Relaxed structures: In0.125Al0.875N/In0.1875Al0.0625Ga0.75N on Al0.0625Ga0.9375N(0001)

Each layer is strained to the substrate's lattice, and an alloy is one quasirandom cell.

Bulk In0.125Al0.875N, strained in its (0001) plane (In0.125Al0.875N), relaxed in r2SCAN+rVV10:
{"group": "Cm", "cell": {"a": 11.005, "b": 6.354, "c": 10.101, "beta": 90.0}, "sites": [["Al", "2a", 0.1639, 0, 0.6279], ["Al", "2a", 0.1656, 0.5, 0.1219], ["Al", "2a", 0.1669, 0.5, 0.6226], ["Al", "2a", 0.3323, 0.5, 0.8733], ["Al", "2a", 0.335, 0.5, 0.3705], ["Al", "2a", 0.3351, 0, 0.8681], ["Al", "4b", 0.082, 0.2511, 0.3776], ["Al", "4b", 0.0827, 0.254, 0.8695], ["Al", "4b", 0.4164, 0.2537, 0.6288], ["Al", "4b", 0.4184, 0.2511, 0.1173], ["In", "2a", 0.1654, 0, 0.1204], ["In", "2a", 0.3375, 0, 0.3783], ["N", "2a", 0.1541, 0, 0.3301], ["N", "2a", 0.1651, 0, 0.8177], ["N", "2a", 0.1664, 0.5, 0.315], ["N", "2a", 0.1678, 0.5, 0.8102], ["N", "2a", 0.3321, 0.5, 0.0624], ["N", "2a", 0.3331, 0, 0.5888], ["N", "2a", 0.3335, 0.5, 0.5622], ["N", "2a", 0.3467, 0, 0.057], ["N", "4b", 0.0777, 0.2718, 0.055], ["N", "4b", 0.0815, 0.2516, 0.5676], ["N", "4b", 0.4165, 0.254, 0.8153], ["N", "4b", 0.4245, 0.2698, 0.3056]]}

Bulk In0.1875Al0.0625Ga0.75N, strained in its (0001) plane (1 Al, 12 Ga, 3 In and 16 N atoms), relaxed in r2SCAN+rVV10:
32
Lattice="6.354 0 0 -3.177 5.5027 0 0 0 10.6634" pbc="T T T"
N 1.688 0.82 0.581
N -0.04 3.778 0.635
N 3.217 3.675 0.709
N 4.679 0.866 0.805
Al -1.577 4.593 1.307
In 0.05 1.836 1.412
Ga 3.153 1.823 1.377
Ga 1.577 4.562 1.372
N -1.587 4.6 3.227
N 3.15 1.826 3.332
N 1.578 4.574 3.349
N 0.008 1.827 3.509
Ga 1.599 0.888 4.045
Ga 4.74 0.919 4.014
Ga -0.032 3.686 4.007
Ga 3.2 3.669 3.95
N -0.104 3.638 5.932
N 3.284 3.624 5.884
N 1.594 0.9 6
N 4.755 1.016 5.957
Ga 0.002 1.851 6.618
Ga 3.171 1.857 6.626
Ga -1.597 4.573 6.667
In 1.602 4.563 6.679
N 0.094 1.901 8.584
N 3.087 1.912 8.57
N -1.598 4.578 8.641
N 1.601 4.481 8.772
Ga 1.603 0.922 9.281
Ga -0.011 3.675 9.348
In 4.757 0.954 9.377
Ga 3.19 3.658 9.385

A superlattice of the two layers (22 Al, 18 Ga, 8 In and 48 N atoms), relaxed in r2SCAN:
96
Lattice="6.354 0 0 -3.177 5.5027 0 0 0 31.1466" pbc="T T T"
N 1.728 0.839 0.582
N 4.609 0.844 0.569
N 3.175 3.664 0.62
N -0.012 3.833 0.621
In -0.01 1.817 1.198
Al 3.171 1.825 1.239
Al -1.609 4.604 1.223
Al 1.594 4.605 1.207
N -1.723 4.667 3.103
N 1.714 4.667 3.092
N 3.172 1.834 3.178
N -0.005 1.693 3.314
Al 1.587 0.903 3.818
Al 4.757 0.902 3.816
In -0.003 3.707 3.827
Al 3.171 3.684 3.763
N 1.595 0.897 5.725
N 4.753 0.896 5.724
N 3.173 3.666 5.681
N -0.003 3.662 5.94
Al -0.003 1.801 6.349
Al 3.174 1.832 6.295
Al -1.613 4.581 6.354
Al 1.607 4.581 6.356
N 3.177 1.841 8.181
N -1.613 4.582 8.228
N 1.612 4.582 8.229
N -0.001 1.814 8.252
Al 1.612 0.907 8.789
Al 4.742 0.906 8.791
Al 0 3.683 8.775
Al 3.177 3.655 8.818
N 1.725 0.852 10.653
N 4.633 0.852 10.656
N 3.179 3.651 10.712
N 0.002 3.808 10.669
In 0.003 1.818 11.344
Al 3.178 1.823 11.328
Al -1.595 4.597 11.283
Al 1.599 4.596 11.285
N -1.713 4.656 13.168
N 1.723 4.654 13.174
N 3.18 1.836 13.259
N 0.007 1.693 13.46
Al 1.619 0.883 13.898
Al 4.745 0.886 13.892
In 0.004 3.727 13.942
Al 3.184 3.683 13.859
N 1.705 0.785 15.779
N 4.655 0.823 15.767
N 3.219 3.681 15.818
N -0.026 3.769 16.043
In 0.008 1.757 16.53
Ga 3.177 1.813 16.479
Al -1.594 4.585 16.533
Ga 1.61 4.579 16.561
N -1.606 4.608 18.433
N 3.172 1.829 18.461
N 1.6 4.598 18.533
N 0.006 1.822 18.648
Ga -0.027 3.686 19.129
Ga 3.2 3.662 19.122
Ga 1.605 0.904 19.184
Ga 4.748 0.933 19.188
N 4.756 1.025 21.131
N -0.101 3.64 21.071
N 3.283 3.623 21.057
N 1.6 0.912 21.15
Ga 0.009 1.86 21.762
Ga 3.171 1.861 21.787
Ga -1.59 4.581 21.803
In 1.598 4.566 21.822
N 0.101 1.911 23.737
N 3.088 1.918 23.736
N -1.592 4.59 23.789
N 1.601 4.492 23.923
Ga 1.602 0.93 24.432
In 4.766 0.965 24.516
Ga -0.009 3.683 24.489
Ga 3.195 3.671 24.518
N 1.679 0.833 26.409
N -0.042 3.785 26.447
N 3.221 3.688 26.504
N 4.687 0.88 26.615
Al -1.58 4.598 27.11
Ga 1.582 4.569 27.146
Ga 3.156 1.843 27.157
In 0.045 1.854 27.243
N -1.598 4.59 29.039
N 3.152 1.851 29.111
N 1.583 4.569 29.117
N -0.005 1.842 29.367
Ga 1.623 0.89 29.804
Ga 4.709 0.897 29.781
Ga -0.018 3.724 29.817
Ga 3.179 3.674 29.777

A superlattice of the two layers (22 Al, 19 Ga, 7 In and 48 N atoms), relaxed in r2SCAN:
96
Lattice="6.354 0 0 -3.177 5.5027 0 0 0 31.1466" pbc="T T T"
N -0.018 1.681 0.566
N -1.737 4.655 0.591
N 3.167 1.838 0.674
N 1.699 4.655 0.769
Al 1.562 0.913 1.239
Al 4.767 0.928 1.287
In -0.042 3.644 1.296
Al 3.178 3.672 1.292
N 1.579 0.923 3.169
N 4.774 0.939 3.199
N 3.191 3.674 3.192
N -0.003 3.673 3.414
Al 3.175 1.845 3.772
Al -1.607 4.602 3.832
Al 1.613 4.602 3.81
Al 0.003 1.825 3.853
N 0.005 1.831 5.748
N 3.175 1.851 5.66
N -1.608 4.603 5.709
N 1.613 4.6 5.696
Al 1.617 0.921 6.282
Al 4.74 0.919 6.272
Al 0.005 3.706 6.26
Al 3.178 3.671 6.296
N 1.73 0.866 8.145
N 4.63 0.865 8.137
N 3.18 3.665 8.201
N 0.005 3.827 8.157
In 0.001 1.832 8.813
Al 3.182 1.834 8.825
Al -1.593 4.612 8.779
Al 1.601 4.614 8.778
N -1.71 4.674 10.673
N 1.723 4.676 10.671
N 3.184 1.841 10.766
N 0.005 1.703 10.92
Al 1.604 0.907 11.404
Al 4.764 0.906 11.411
In 0.009 3.724 11.42
Al 3.183 3.693 11.35
N 1.61 0.899 13.31
N 4.76 0.897 13.321
N 3.182 3.672 13.286
N 0.01 3.669 13.531
Al 0.011 1.801 13.924
Al 3.182 1.829 13.898
Al -1.597 4.592 13.949
Al 1.613 4.589 13.97
N 0.014 1.807 15.816
N 3.178 1.827 15.797
N -1.596 4.597 15.824
N 1.609 4.589 15.862
Ga -0.01 3.653 16.441
Ga 1.598 0.913 16.496
Ga 4.771 0.933 16.485
Ga 3.201 3.653 16.474
N 4.77 1.022 18.435
N -0.092 3.613 18.388
N 3.281 3.612 18.401
N 1.596 0.907 18.468
Ga 0.013 1.846 19.108
Ga 3.176 1.846 19.108
Ga -1.582 4.568 19.116
In 1.594 4.564 19.142
N 0.098 1.892 21.078
N 3.09 1.897 21.061
N -1.591 4.571 21.111
N 1.601 4.471 21.247
Ga 1.605 0.908 21.759
Ga -0.01 3.669 21.822
Ga 3.195 3.652 21.847
In 4.761 0.94 21.854
N 1.681 0.811 23.732
N 3.214 3.672 23.85
N -0.045 3.775 23.783
N 4.676 0.858 23.954
In 0.045 1.834 24.546
Ga 3.146 1.82 24.5
Al -1.582 4.586 24.451
Ga 1.573 4.553 24.507
N -1.596 4.59 26.386
N 3.138 1.822 26.459
N 1.568 4.563 26.498
N 0 1.823 26.653
Ga 4.724 0.915 27.126
Ga 3.186 3.652 27.09
Ga 1.595 0.889 27.176
Ga -0.04 3.676 27.161
N 3.265 3.599 29.037
N 1.593 0.908 29.138
N 4.727 1.018 29.063
N -0.113 3.625 29.114
Ga -0.026 1.811 29.743
Ga 3.171 1.838 29.804
Ga -1.625 4.583 29.783
In 1.601 4.585 29.802
